Relaxed structures from a DFT study of these cases:
- a 2-atom Mg cluster on bare TiN(111), ending in Ti
- a single Mg adatom on bare TiN(111), ending in Ti
- a 3-atom Mg cluster on bare TiN(111), ending in Ti
- a 4-atom Mg cluster on bare TiN(111), ending in Ti

They can include metastable forms and reference structures, such as a clean host or a free molecule. Learned potentials proposed many of the starting structures, and made any amorphous part.

A slab (Mg4N36O12Ti48), relaxed in PBEsol with the first 48 atoms held:
100
Lattice="10.3475 0 0 -5.1737 8.9612 0 0 0 26.7" pbc="T T F"
O 1.725 0 2
O 6.898 0 2
O -0.862 1.494 2
O 4.311 1.494 2
O 1.725 2.987 2
O 6.898 2.987 2
O -0.862 4.481 2
O 4.311 4.481 2
O -3.449 5.974 2
O 1.725 5.974 2
O -0.862 7.468 2
O 4.311 7.468 2
Ti 3.449 0 2.95
Ti 8.623 0 2.95
Ti 0.862 1.494 2.95
Ti 6.036 1.494 2.95
Ti -1.725 2.987 2.95
Ti 3.449 2.987 2.95
Ti 0.862 4.481 2.95
Ti 6.036 4.481 2.95
Ti -1.725 5.974 2.95
Ti 3.449 5.974 2.95
Ti -4.312 7.468 2.95
Ti 0.862 7.468 2.95
N 0 0 4.17
N 5.174 0 4.17
N 2.587 1.494 4.17
N 7.761 1.494 4.17
N 0 2.987 4.17
N 5.174 2.987 4.17
N -2.587 4.481 4.17
N 2.587 4.481 4.17
N 0 5.974 4.17
N 5.174 5.974 4.17
N -2.587 7.468 4.17
N 2.587 7.468 4.17
Ti 1.725 0 5.389
Ti 6.898 0 5.389
Ti -0.862 1.494 5.389
Ti 4.311 1.494 5.389
Ti 1.725 2.987 5.389
Ti 6.898 2.987 5.389
Ti -0.862 4.481 5.389
Ti 4.311 4.481 5.389
Ti -3.449 5.974 5.389
Ti 1.725 5.974 5.389
Ti -0.862 7.468 5.389
Ti 4.311 7.468 5.389
N 3.444 0 6.614
N 8.626 0.006 6.605
N 0.865 1.496 6.61
N 6.034 1.495 6.61
N -1.724 2.99 6.61
N 3.45 2.985 6.611
N 0.866 4.488 6.606
N 6.038 4.476 6.614
N -1.727 5.974 6.611
N 3.456 5.977 6.606
N -4.31 7.467 6.611
N 0.861 7.475 6.606
Ti 5.157 0.001 7.836
Ti 10.343 0.003 7.835
Ti 2.59 1.495 7.846
Ti 7.766 1.491 7.835
Ti 0.005 2.996 7.825
Ti 5.164 2.988 7.846
Ti -2.587 4.484 7.846
Ti 2.597 4.479 7.829
Ti -0.006 5.983 7.829
Ti 5.183 5.961 7.835
Ti -2.582 7.459 7.847
Ti 2.594 7.48 7.825
N 6.903 0.005 9.041
N -0.862 1.493 9.05
N 1.739 5.999 9.033
N 4.313 7.475 9.041
N 1.724 0 9.055
N 4.291 1.495 9.083
N 1.733 2.999 9.053
N 6.899 2.986 9.055
N -0.856 4.494 9.053
N 4.32 4.467 9.077
N -3.437 5.957 9.083
N -0.879 7.469 9.077
Ti 0.859 1.509 10.136
Ti 6.04 1.487 10.118
Ti -1.71 2.992 10.136
Ti 0.884 4.519 10.11
Ti 3.463 5.994 10.115
Ti 0.872 7.49 10.115
Ti 6.028 7.468 10.119
Ti 8.622 -0.001 10.193
Ti 3.433 2.997 10.173
Ti 6.046 4.458 10.174
Ti -1.708 5.965 10.174
Ti -1.75 8.958 10.175
Mg 0.148 0.011 12.529
Mg 7.691 1.626 12.528
Mg 0.109 3.187 12.482
Mg 2.515 7.34 12.481

A slab (Mg4N36O12Ti48), relaxed in PBEsol with the first 48 atoms held:
100
Lattice="10.3475 0 0 -5.1737 8.9612 0 0 0 26.7" pbc="T T F"
O 1.725 0 2
O 6.898 0 2
O -0.862 1.494 2
O 4.311 1.494 2
O 1.725 2.987 2
O 6.898 2.987 2
O -0.862 4.481 2
O 4.311 4.481 2
O -3.449 5.974 2
O 1.725 5.974 2
O -0.862 7.468 2
O 4.311 7.468 2
Ti 3.449 0 2.95
Ti 8.623 0 2.95
Ti 0.862 1.494 2.95
Ti 6.036 1.494 2.95
Ti -1.725 2.987 2.95
Ti 3.449 2.987 2.95
Ti 0.862 4.481 2.95
Ti 6.036 4.481 2.95
Ti -1.725 5.974 2.95
Ti 3.449 5.974 2.95
Ti -4.312 7.468 2.95
Ti 0.862 7.468 2.95
N 0 0 4.17
N 5.174 0 4.17
N 2.587 1.494 4.17
N 7.761 1.494 4.17
N 0 2.987 4.17
N 5.174 2.987 4.17
N -2.587 4.481 4.17
N 2.587 4.481 4.17
N 0 5.974 4.17
N 5.174 5.974 4.17
N -2.587 7.468 4.17
N 2.587 7.468 4.17
Ti 1.725 0 5.389
Ti 6.898 0 5.389
Ti -0.862 1.494 5.389
Ti 4.311 1.494 5.389
Ti 1.725 2.987 5.389
Ti 6.898 2.987 5.389
Ti -0.862 4.481 5.389
Ti 4.311 4.481 5.389
Ti -3.449 5.974 5.389
Ti 1.725 5.974 5.389
Ti -0.862 7.468 5.389
Ti 4.311 7.468 5.389
N 0.863 1.494 6.609
N 6.036 1.492 6.605
N -1.723 2.99 6.607
N 3.446 2.99 6.605
N 0.863 4.486 6.609
N 6.036 4.486 6.606
N -1.722 5.98 6.61
N 3.451 5.98 6.61
N -4.307 7.469 6.613
N 0.867 7.47 6.612
N -1.723 8.96 6.61
N 3.451 8.959 6.609
Ti 2.59 1.49 7.835
Ti 7.763 1.495 7.827
Ti -0.003 2.989 7.837
Ti 5.168 2.988 7.819
Ti -2.585 4.481 7.828
Ti 2.591 4.487 7.835
Ti 0.006 5.984 7.837
Ti 5.174 5.983 7.846
Ti 2.587 7.467 7.849
Ti -5.167 8.955 7.837
Ti 0.001 8.956 7.845
Ti -2.587 7.471 7.851
N -0.862 1.501 9.036
N 1.733 2.991 9.032
N 6.901 2.991 9.019
N -0.862 4.48 9.036
N 4.312 1.481 9.061
N 4.311 4.499 9.06
N -3.452 5.987 9.069
N 1.732 5.984 9.078
N -0.859 7.477 9.078
N 4.314 7.465 9.078
N -3.442 8.959 9.08
N 1.722 8.955 9.068
Ti 8.628 0.023 10.116
Ti 0.865 1.507 10.13
Ti 6.047 1.51 10.112
Ti 3.47 2.993 10.109
Ti 0.864 4.479 10.13
Ti 6.045 4.476 10.112
Ti -1.718 5.965 10.119
Ti 3.449 0.014 10.177
Ti 8.611 2.992 10.177
Ti 3.449 5.972 10.178
Ti -4.319 7.481 10.177
Ti 0.856 7.465 10.176
Mg -0.774 1.382 12.545
Mg 1.949 2.989 12.499
Mg 6.753 2.993 12.495
Mg -0.769 4.597 12.548

A slab (Mg4N36O12Ti48, net moment 1.5 μB), relaxed in PBEsol with the first 48 atoms held:
100
Lattice="10.3475 0 0 -5.1737 8.9612 0 0 0 26.7" pbc="T T F"
O 1.725 0 2
O 6.898 0 2
O -0.862 1.494 2
O 4.311 1.494 2
O 1.725 2.987 2
O 6.898 2.987 2
O -0.862 4.481 2
O 4.311 4.481 2
O -3.449 5.974 2
O 1.725 5.974 2
O -0.862 7.468 2
O 4.311 7.468 2
Ti 3.449 0 2.95
Ti 8.623 0 2.95
Ti 0.862 1.494 2.95
Ti 6.036 1.494 2.95
Ti -1.725 2.987 2.95
Ti 3.449 2.987 2.95
Ti 0.862 4.481 2.95
Ti 6.036 4.481 2.95
Ti -1.725 5.974 2.95
Ti 3.449 5.974 2.95
Ti -4.312 7.468 2.95
Ti 0.862 7.468 2.95
N 0 0 4.17
N 5.174 0 4.17
N 2.587 1.494 4.17
N 7.761 1.494 4.17
N 0 2.987 4.17
N 5.174 2.987 4.17
N -2.587 4.481 4.17
N 2.587 4.481 4.17
N 0 5.974 4.17
N 5.174 5.974 4.17
N -2.587 7.468 4.17
N 2.587 7.468 4.17
Ti 1.725 0 5.389
Ti 6.898 0 5.389
Ti -0.862 1.494 5.389
Ti 4.311 1.494 5.389
Ti 1.725 2.987 5.389
Ti 6.898 2.987 5.389
Ti -0.862 4.481 5.389
Ti 4.311 4.481 5.389
Ti -3.449 5.974 5.389
Ti 1.725 5.974 5.389
Ti -0.862 7.468 5.389
Ti 4.311 7.468 5.389
N 3.447 0.006 6.606
N 0.855 1.492 6.614
N 6.038 1.498 6.606
N -1.723 2.987 6.609
N 3.446 2.986 6.61
N 0.862 4.478 6.612
N 6.035 4.482 6.609
N -1.721 5.981 6.607
N 3.451 5.967 6.614
N 0.868 7.469 6.606
N 6.034 7.466 6.612
N 3.45 8.959 6.61
Ti 5.181 0.012 7.828
Ti 2.568 1.493 7.834
Ti 7.754 1.497 7.838
Ti 0.004 2.989 7.846
Ti 5.18 2.983 7.838
Ti -2.583 4.487 7.821
Ti 2.575 4.478 7.847
Ti 0.011 5.972 7.83
Ti 5.173 5.979 7.846
Ti -2.594 7.476 7.83
Ti 2.596 7.451 7.833
Ti 5.178 8.949 7.847
N 6.898 0.004 9.04
N 4.315 1.495 9.041
N 6.895 2.982 9.048
N -0.849 7.491 9.035
N 1.706 0 9.08
N 9.481 1.492 9.057
N 1.702 2.986 9.086
N -0.855 4.489 9.053
N 4.312 4.476 9.057
N -3.445 5.985 9.053
N 1.734 5.957 9.079
N 4.322 7.448 9.086
Ti 3.456 0.017 10.117
Ti 3.455 2.974 10.122
Ti 8.61 3 10.136
Ti 6.053 4.476 10.136
Ti -1.706 6.006 10.108
Ti 0.874 7.481 10.116
Ti 3.434 8.96 10.122
Ti 0.832 1.487 10.175
Ti 6.034 1.489 10.199
Ti 0.842 4.485 10.175
Ti 3.458 5.945 10.174
Ti -4.298 7.452 10.176
Mg 7.903 1.518 12.532
Mg 5.127 3.123 12.533
Mg -2.47 4.679 12.483
Mg -0.064 8.851 12.481

A slab (Mg4N36O12Ti48, net moment 3.1 μB), relaxed in PBEsol with the first 48 atoms held:
100
Lattice="10.3475 0 0 -5.1737 8.9612 0 0 0 26.7" pbc="T T F"
O 1.725 0 2
O 6.898 0 2
O -0.862 1.494 2
O 4.311 1.494 2
O 1.725 2.987 2
O 6.898 2.987 2
O -0.862 4.481 2
O 4.311 4.481 2
O -3.449 5.974 2
O 1.725 5.974 2
O -0.862 7.468 2
O 4.311 7.468 2
Ti 3.449 0 2.95
Ti 8.623 0 2.95
Ti 0.862 1.494 2.95
Ti 6.036 1.494 2.95
Ti -1.725 2.987 2.95
Ti 3.449 2.987 2.95
Ti 0.862 4.481 2.95
Ti 6.036 4.481 2.95
Ti -1.725 5.974 2.95
Ti 3.449 5.974 2.95
Ti -4.312 7.468 2.95
Ti 0.862 7.468 2.95
N 0 0 4.17
N 5.174 0 4.17
N 2.587 1.494 4.17
N 7.761 1.494 4.17
N 0 2.987 4.17
N 5.174 2.987 4.17
N -2.587 4.481 4.17
N 2.587 4.481 4.17
N 0 5.974 4.17
N 5.174 5.974 4.17
N -2.587 7.468 4.17
N 2.587 7.468 4.17
Ti 1.725 0 5.389
Ti 6.898 0 5.389
Ti -0.862 1.494 5.389
Ti 4.311 1.494 5.389
Ti 1.725 2.987 5.389
Ti 6.898 2.987 5.389
Ti -0.862 4.481 5.389
Ti 4.311 4.481 5.389
Ti -3.449 5.974 5.389
Ti 1.725 5.974 5.389
Ti -0.862 7.468 5.389
Ti 4.311 7.468 5.389
N 8.626 0.002 6.612
N 0.866 1.488 6.609
N 6.036 1.497 6.612
N -1.725 2.987 6.608
N 3.446 2.986 6.612
N 0.862 4.481 6.608
N 6.029 4.481 6.609
N -1.725 5.974 6.608
N 3.445 5.976 6.612
N 0.866 7.474 6.609
N 6.036 7.464 6.612
N -1.722 8.959 6.612
Ti 5.176 0.01 7.84
Ti 2.595 1.485 7.84
Ti 7.761 1.495 7.844
Ti -0.001 2.986 7.826
Ti 5.163 2.983 7.84
Ti -2.587 4.479 7.825
Ti 2.585 4.481 7.843
Ti 0 5.974 7.825
Ti 5.163 5.977 7.84
Ti -2.586 7.467 7.843
Ti 2.595 7.474 7.84
Ti 5.176 8.95 7.84
N 1.727 2.986 9.047
N 1.727 5.976 9.049
N 6.896 5.976 9.046
N -0.862 7.471 9.049
N 6.911 0.023 9.072
N 4.311 1.493 9.085
N 9.484 1.492 9.05
N 6.897 2.985 9.05
N -0.862 4.481 9.062
N 4.284 4.48 9.072
N 4.312 7.467 9.085
N -3.436 8.937 9.072
Ti 0.871 1.481 10.093
Ti 0.865 4.481 10.148
Ti 6.02 4.482 10.092
Ti -1.726 5.977 10.147
Ti 0.87 7.481 10.097
Ti 8.641 0.018 10.171
Ti 6.042 1.518 10.171
Ti -1.725 2.988 10.152
Ti 3.423 2.981 10.171
Ti 3.425 5.981 10.172
Ti 6.044 7.441 10.172
Ti -1.707 8.943 10.172
Mg 0.18 2.796 12.491
Mg 7.5 4.551 12.491
Mg 0.103 6.166 12.489
Mg -0.891 4.434 14.784

A slab (Mg4N36O12Ti48, net moment 2.9 μB), relaxed in PBEsol with the first 48 atoms held:
100
Lattice="10.3475 0 0 -5.1737 8.9612 0 0 0 26.7" pbc="T T F"
O 1.725 0 2
O 6.898 0 2
O -0.862 1.494 2
O 4.311 1.494 2
O 1.725 2.987 2
O 6.898 2.987 2
O -0.862 4.481 2
O 4.311 4.481 2
O -3.449 5.974 2
O 1.725 5.974 2
O -0.862 7.468 2
O 4.311 7.468 2
Ti 3.449 0 2.95
Ti 8.623 0 2.95
Ti 0.862 1.494 2.95
Ti 6.036 1.494 2.95
Ti -1.725 2.987 2.95
Ti 3.449 2.987 2.95
Ti 0.862 4.481 2.95
Ti 6.036 4.481 2.95
Ti -1.725 5.974 2.95
Ti 3.449 5.974 2.95
Ti -4.312 7.468 2.95
Ti 0.862 7.468 2.95
N 0 0 4.17
N 5.174 0 4.17
N 2.587 1.494 4.17
N 7.761 1.494 4.17
N 0 2.987 4.17
N 5.174 2.987 4.17
N -2.587 4.481 4.17
N 2.587 4.481 4.17
N 0 5.974 4.17
N 5.174 5.974 4.17
N -2.587 7.468 4.17
N 2.587 7.468 4.17
Ti 1.725 0 5.389
Ti 6.898 0 5.389
Ti -0.862 1.494 5.389
Ti 4.311 1.494 5.389
Ti 1.725 2.987 5.389
Ti 6.898 2.987 5.389
Ti -0.862 4.481 5.389
Ti 4.311 4.481 5.389
Ti -3.449 5.974 5.389
Ti 1.725 5.974 5.389
Ti -0.862 7.468 5.389
Ti 4.311 7.468 5.389
N 0.864 1.492 6.608
N 6.032 1.493 6.611
N 3.451 2.987 6.609
N 8.621 2.987 6.608
N 0.864 4.482 6.607
N 6.032 4.481 6.611
N -1.726 5.976 6.608
N 3.451 5.978 6.611
N -4.31 7.464 6.611
N 0.864 7.472 6.611
N -1.722 8.958 6.611
N 3.448 8.96 6.609
Ti 2.589 1.485 7.832
Ti 7.754 1.497 7.832
Ti 0.001 2.987 7.83
Ti 5.181 2.987 7.844
Ti 2.588 4.488 7.83
Ti 7.752 4.478 7.83
Ti 0.007 5.979 7.829
Ti -2.591 7.475 7.843
Ti 2.584 7.463 7.844
Ti -5.167 8.956 7.832
Ti 5.174 0.001 7.855
Ti 5.173 5.974 7.854
N -0.86 1.497 9.038
N 1.722 2.987 9.036
N -0.861 4.479 9.034
N 4.322 1.482 9.07
N 6.892 2.987 9.075
N 4.321 4.492 9.068
N 1.728 5.98 9.073
N 6.882 5.977 9.068
N -0.857 7.482 9.067
N 4.316 7.453 9.069
N -3.446 8.956 9.076
N 1.71 8.958 9.069
Ti 0.86 1.5 10.139
Ti -1.718 2.99 10.138
Ti 3.451 2.986 10.092
Ti 0.859 4.477 10.134
Ti -1.727 5.977 10.088
Ti 3.448 8.96 10.093
Ti 3.445 0.011 10.175
Ti 6.05 1.49 10.174
Ti 6.048 4.483 10.174
Ti 3.444 5.96 10.174
Ti 0.853 7.457 10.174
Ti 6.027 7.477 10.175
Mg 9.356 1.286 12.501
Mg 1.961 3.029 12.498
Mg -0.961 4.728 12.496
Mg -0.02 2.999 14.777

A slab (Mg4N36O12Ti48, net moment 3.7 μB), relaxed in r2SCAN+rVV10 with the first 48 atoms held:
100
Lattice="10.3475 0 0 -5.1737 8.9612 0 0 0 26.7" pbc="T T F"
O 1.725 0 2
O 6.898 0 2
O -0.862 1.494 2
O 4.311 1.494 2
O 1.725 2.987 2
O 6.898 2.987 2
O -0.862 4.481 2
O 4.311 4.481 2
O -3.449 5.974 2
O 1.725 5.974 2
O -0.862 7.468 2
O 4.311 7.468 2
Ti 3.449 0 2.95
Ti 8.623 0 2.95
Ti 0.862 1.494 2.95
Ti 6.036 1.494 2.95
Ti -1.725 2.987 2.95
Ti 3.449 2.987 2.95
Ti 0.862 4.481 2.95
Ti 6.036 4.481 2.95
Ti -1.725 5.974 2.95
Ti 3.449 5.974 2.95
Ti -4.312 7.468 2.95
Ti 0.862 7.468 2.95
N 0 0 4.17
N 5.174 0 4.17
N 2.587 1.494 4.17
N 7.761 1.494 4.17
N 0 2.987 4.17
N 5.174 2.987 4.17
N -2.587 4.481 4.17
N 2.587 4.481 4.17
N 0 5.974 4.17
N 5.174 5.974 4.17
N -2.587 7.468 4.17
N 2.587 7.468 4.17
Ti 1.725 0 5.389
Ti 6.898 0 5.389
Ti -0.862 1.494 5.389
Ti 4.311 1.494 5.389
Ti 1.725 2.987 5.389
Ti 6.898 2.987 5.389
Ti -0.862 4.481 5.389
Ti 4.311 4.481 5.389
Ti -3.449 5.974 5.389
Ti 1.725 5.974 5.389
Ti -0.862 7.468 5.389
Ti 4.311 7.468 5.389
N 3.447 0.004 6.621
N 0.856 1.493 6.63
N 6.038 1.498 6.62
N -1.724 2.988 6.624
N 3.448 2.988 6.626
N 0.863 4.478 6.628
N 6.036 4.482 6.624
N -1.722 5.978 6.622
N 3.451 5.969 6.63
N 0.867 7.468 6.621
N 6.033 7.467 6.628
N 3.45 8.96 6.626
Ti 5.179 0.01 7.852
Ti 2.573 1.494 7.858
Ti 7.757 1.495 7.864
Ti 0.005 2.988 7.874
Ti 5.177 2.985 7.864
Ti -2.583 4.487 7.851
Ti 2.58 4.484 7.874
Ti 0.005 5.97 7.857
Ti 5.172 5.979 7.873
Ti -2.593 7.47 7.857
Ti 2.594 7.455 7.858
Ti -5.168 8.957 7.874
N 1.709 0.001 9.092
N 6.898 0 9.065
N 4.312 1.493 9.065
N 9.484 1.492 9.088
N 1.709 2.989 9.099
N 6.895 2.982 9.074
N -0.858 4.487 9.077
N 4.31 4.479 9.088
N -3.446 5.981 9.077
N 1.733 5.961 9.092
N -0.851 7.487 9.061
N 4.321 7.455 9.099
Ti 3.45 0.016 10.172
Ti 0.845 1.492 10.243
Ti 6.03 1.484 10.245
Ti 3.457 2.968 10.182
Ti 8.61 2.997 10.194
Ti 0.843 4.487 10.238
Ti 6.051 4.475 10.194
Ti -1.707 6.005 10.171
Ti 3.457 5.959 10.243
Ti -4.297 7.454 10.238
Ti 0.876 7.477 10.172
Ti 3.428 8.958 10.181
Mg 7.859 1.52 12.62
Mg 5.151 3.085 12.619
Mg -2.472 4.674 12.568
Mg -0.063 8.851 12.552

A slab (Mg4N36O12Ti48, net moment 2.9 μB), relaxed in RPBE with the first 48 atoms held:
100
Lattice="10.3475 0 0 -5.1737 8.9612 0 0 0 26.7" pbc="T T F"
O 1.725 0 2
O 6.898 0 2
O -0.862 1.494 2
O 4.311 1.494 2
O 1.725 2.987 2
O 6.898 2.987 2
O -0.862 4.481 2
O 4.311 4.481 2
O -3.449 5.974 2
O 1.725 5.974 2
O -0.862 7.468 2
O 4.311 7.468 2
Ti 3.449 0 2.95
Ti 8.623 0 2.95
Ti 0.862 1.494 2.95
Ti 6.036 1.494 2.95
Ti -1.725 2.987 2.95
Ti 3.449 2.987 2.95
Ti 0.862 4.481 2.95
Ti 6.036 4.481 2.95
Ti -1.725 5.974 2.95
Ti 3.449 5.974 2.95
Ti -4.312 7.468 2.95
Ti 0.862 7.468 2.95
N 0 0 4.17
N 5.174 0 4.17
N 2.587 1.494 4.17
N 7.761 1.494 4.17
N 0 2.987 4.17
N 5.174 2.987 4.17
N -2.587 4.481 4.17
N 2.587 4.481 4.17
N 0 5.974 4.17
N 5.174 5.974 4.17
N -2.587 7.468 4.17
N 2.587 7.468 4.17
Ti 1.725 0 5.389
Ti 6.898 0 5.389
Ti -0.862 1.494 5.389
Ti 4.311 1.494 5.389
Ti 1.725 2.987 5.389
Ti 6.898 2.987 5.389
Ti -0.862 4.481 5.389
Ti 4.311 4.481 5.389
Ti -3.449 5.974 5.389
Ti 1.725 5.974 5.389
Ti -0.862 7.468 5.389
Ti 4.311 7.468 5.389
N 3.447 0.005 6.655
N 0.856 1.492 6.664
N 6.039 1.498 6.655
N -1.724 2.987 6.658
N 3.447 2.987 6.66
N 0.863 4.478 6.661
N 6.035 4.481 6.658
N -1.722 5.979 6.655
N 3.451 5.969 6.664
N 0.868 7.468 6.655
N 6.033 7.467 6.661
N 3.45 8.96 6.66
Ti 5.179 0.009 7.909
Ti 2.573 1.493 7.915
Ti 7.757 1.495 7.919
Ti 0.003 2.989 7.928
Ti 5.177 2.985 7.919
Ti -2.584 4.487 7.905
Ti 2.578 4.482 7.928
Ti 0.006 5.971 7.909
Ti 5.174 5.978 7.928
Ti -2.593 7.472 7.909
Ti 2.594 7.455 7.915
Ti -5.169 8.955 7.929
N 6.898 0.001 9.148
N 4.313 1.494 9.148
N -0.851 7.487 9.138
N 1.708 0 9.176
N 9.483 1.492 9.164
N 1.708 2.987 9.183
N 6.896 2.983 9.155
N -0.856 4.488 9.158
N 4.311 4.478 9.163
N -3.446 5.983 9.157
N 1.733 5.959 9.175
N 4.319 7.453 9.184
Ti 3.451 0.014 10.269
Ti 0.837 1.49 10.334
Ti 6.033 1.488 10.34
Ti 3.455 2.973 10.28
Ti 8.612 3 10.293
Ti 0.845 4.484 10.329
Ti 6.051 4.479 10.292
Ti -1.706 6.007 10.261
Ti 3.458 5.95 10.334
Ti -4.299 7.454 10.329
Ti 0.873 7.475 10.268
Ti 3.434 8.959 10.281
Mg -2.462 4.71 12.707
Mg -0.067 8.839 12.693
Mg 7.901 1.542 12.765
Mg 5.144 3.128 12.763

A slab (Mg4N36O12Ti48, net moment 6.2 μB), relaxed in r2SCAN+rVV10 with the first 48 atoms held:
100
Lattice="10.3475 0 0 -5.1737 8.9612 0 0 0 26.7" pbc="T T F"
O 1.725 0 2
O 6.898 0 2
O -0.862 1.494 2
O 4.311 1.494 2
O 1.725 2.987 2
O 6.898 2.987 2
O -0.862 4.481 2
O 4.311 4.481 2
O -3.449 5.974 2
O 1.725 5.974 2
O -0.862 7.468 2
O 4.311 7.468 2
Ti 3.449 0 2.95
Ti 8.623 0 2.95
Ti 0.862 1.494 2.95
Ti 6.036 1.494 2.95
Ti -1.725 2.987 2.95
Ti 3.449 2.987 2.95
Ti 0.862 4.481 2.95
Ti 6.036 4.481 2.95
Ti -1.725 5.974 2.95
Ti 3.449 5.974 2.95
Ti -4.312 7.468 2.95
Ti 0.862 7.468 2.95
N 0 0 4.17
N 5.174 0 4.17
N 2.587 1.494 4.17
N 7.761 1.494 4.17
N 0 2.987 4.17
N 5.174 2.987 4.17
N -2.587 4.481 4.17
N 2.587 4.481 4.17
N 0 5.974 4.17
N 5.174 5.974 4.17
N -2.587 7.468 4.17
N 2.587 7.468 4.17
Ti 1.725 0 5.389
Ti 6.898 0 5.389
Ti -0.862 1.494 5.389
Ti 4.311 1.494 5.389
Ti 1.725 2.987 5.389
Ti 6.898 2.987 5.389
Ti -0.862 4.481 5.389
Ti 4.311 4.481 5.389
Ti -3.449 5.974 5.389
Ti 1.725 5.974 5.389
Ti -0.862 7.468 5.389
Ti 4.311 7.468 5.389
N 3.451 0 6.63
N 8.624 0 6.63
N 0.865 1.489 6.627
N 6.036 1.495 6.63
N -1.724 2.987 6.624
N 3.448 2.987 6.629
N 0.862 4.481 6.624
N 6.03 4.481 6.627
N -1.724 5.974 6.624
N 3.448 5.975 6.63
N -4.311 7.466 6.629
N 0.865 7.473 6.627
Ti 5.175 0.005 7.869
Ti 2.591 1.49 7.868
Ti 7.76 1.493 7.873
Ti -0.001 2.988 7.852
Ti 5.168 2.985 7.867
Ti -2.586 4.48 7.852
Ti 2.588 4.481 7.872
Ti 0 5.975 7.852
Ti 5.168 5.976 7.868
Ti -2.587 7.469 7.872
Ti 2.59 7.472 7.869
Ti 5.175 8.955 7.867
N 6.907 0.015 9.096
N 4.311 1.494 9.099
N 9.483 1.492 9.073
N 1.727 2.988 9.072
N 6.899 2.985 9.073
N -0.863 4.48 9.084
N 4.293 4.48 9.093
N -3.45 5.977 9.072
N 1.728 5.975 9.074
N -0.864 7.471 9.074
N 4.312 7.467 9.1
N -3.441 8.945 9.094
Ti 8.639 0.015 10.236
Ti 0.866 1.488 10.154
Ti 6.041 1.516 10.236
Ti -1.724 2.988 10.21
Ti 3.428 2.982 10.238
Ti 0.862 4.482 10.203
Ti 6.03 4.481 10.154
Ti -1.724 5.975 10.203
Ti 3.43 5.979 10.237
Ti 6.042 7.446 10.238
Ti 0.865 7.472 10.161
Ti -1.711 8.947 10.237
Mg 0.167 2.788 12.594
Mg 7.503 4.529 12.594
Mg 0.103 6.155 12.596
Mg -0.89 4.432 14.86

A slab (Mg4N36O12Ti48, net moment 4.9 μB), relaxed in RPBE with the first 48 atoms held:
100
Lattice="10.3475 0 0 -5.1737 8.9612 0 0 0 26.7" pbc="T T F"
O 1.725 0 2
O 6.898 0 2
O -0.862 1.494 2
O 4.311 1.494 2
O 1.725 2.987 2
O 6.898 2.987 2
O -0.862 4.481 2
O 4.311 4.481 2
O -3.449 5.974 2
O 1.725 5.974 2
O -0.862 7.468 2
O 4.311 7.468 2
Ti 3.449 0 2.95
Ti 8.623 0 2.95
Ti 0.862 1.494 2.95
Ti 6.036 1.494 2.95
Ti -1.725 2.987 2.95
Ti 3.449 2.987 2.95
Ti 0.862 4.481 2.95
Ti 6.036 4.481 2.95
Ti -1.725 5.974 2.95
Ti 3.449 5.974 2.95
Ti -4.312 7.468 2.95
Ti 0.862 7.468 2.95
N 0 0 4.17
N 5.174 0 4.17
N 2.587 1.494 4.17
N 7.761 1.494 4.17
N 0 2.987 4.17
N 5.174 2.987 4.17
N -2.587 4.481 4.17
N 2.587 4.481 4.17
N 0 5.974 4.17
N 5.174 5.974 4.17
N -2.587 7.468 4.17
N 2.587 7.468 4.17
Ti 1.725 0 5.389
Ti 6.898 0 5.389
Ti -0.862 1.494 5.389
Ti 4.311 1.494 5.389
Ti 1.725 2.987 5.389
Ti 6.898 2.987 5.389
Ti -0.862 4.481 5.389
Ti 4.311 4.481 5.389
Ti -3.449 5.974 5.389
Ti 1.725 5.974 5.389
Ti -0.862 7.468 5.389
Ti 4.311 7.468 5.389
N 8.625 0.001 6.662
N 0.865 1.489 6.659
N 6.036 1.496 6.662
N -1.724 2.988 6.658
N 3.447 2.986 6.662
N 0.862 4.481 6.657
N 6.03 4.481 6.659
N -1.724 5.974 6.657
N 3.447 5.976 6.662
N 0.865 7.473 6.659
N 6.036 7.465 6.662
N -1.722 8.96 6.662
Ti 5.175 0.006 7.922
Ti 2.592 1.489 7.922
Ti 7.761 1.494 7.926
Ti -0.001 2.987 7.907
Ti 5.168 2.985 7.921
Ti -2.587 4.48 7.907
Ti 2.587 4.481 7.925
Ti 0 5.975 7.907
Ti 5.167 5.976 7.922
Ti -2.587 7.468 7.925
Ti 2.591 7.472 7.922
Ti 5.175 8.955 7.921
N 6.909 0.018 9.173
N 4.311 1.494 9.185
N 9.483 1.492 9.155
N 1.726 2.987 9.153
N 6.898 2.985 9.155
N -0.862 4.481 9.165
N 4.29 4.48 9.172
N -3.45 5.976 9.152
N 1.727 5.975 9.154
N -0.863 7.47 9.154
N 4.311 7.467 9.185
N -3.439 8.942 9.172
Ti 0.869 1.482 10.249
Ti 6.023 4.481 10.249
Ti 8.638 0.017 10.328
Ti 6.043 1.516 10.328
Ti -1.725 2.987 10.308
Ti 3.425 2.983 10.329
Ti 0.866 4.481 10.302
Ti -1.726 5.978 10.302
Ti 3.427 5.978 10.329
Ti 6.044 7.444 10.329
Ti 0.869 7.479 10.254
Ti -1.71 8.944 10.329
Mg 0.19 2.781 12.715
Mg 7.487 4.545 12.715
Mg 0.111 6.17 12.711
Mg -0.884 4.434 15.031
